Relaxed crystal structures

FeVO4 (P31c), relaxed in r2SCAN+U:
{"group": "P31c", "cell": {"a": 5.684, "c": 9.498}, "sites": [["Fe", "2b", "1/3", "2/3", 0.063], ["V", "2b", "1/3", "2/3", 0.4374], ["O", "2b", "1/3", "2/3", 0.258], ["O", "6c", 0.5695, 0.5546, 0.9973]]}

Fe2Mo2O9 (R-3), relaxed in r2SCAN+U:
{"group": "R-3", "cell": {"a": 6.234, "c": 24.817}, "sites": [["Fe", "6c", 0, 0, 0.0717], ["Mo", "6c", 0, 0, 0.229], ["O", "3a", 0, 0, 0], ["O", "6c", 0, 0, 0.159], ["O", "18f", 0.3575, 0.1979, 0.0811]]}

Fe2Cr2O9 (R-3), relaxed in r2SCAN+U:
{"group": "R-3", "cell": {"a": 5.799, "c": 24.175}, "sites": [["Fe", "6c", 0, 0, 0.0735], ["Cr", "6c", 0, 0, 0.2281], ["O", "3a", 0, 0, 0], ["O", "6c", 0, 0, 0.1613], ["O", "18f", 0.3729, 0.2699, 0.0826]]}

FeTiReO7 (R3), relaxed in r2SCAN+U:
{"group": "R3", "cell": {"a": 5.451, "c": 21.649}, "sites": [["Fe", "3a", 0, 0, 0], ["Ti", "3a", 0, 0, 0.3941], ["Re", "3a", 0, 0, 0.5682], ["O", "3a", 0, 0, 0.4871], ["O", "9b", 0.2785, 0.3349, 0.035], ["O", "9b", 0.7449, 0.6637, 0.9267]]}
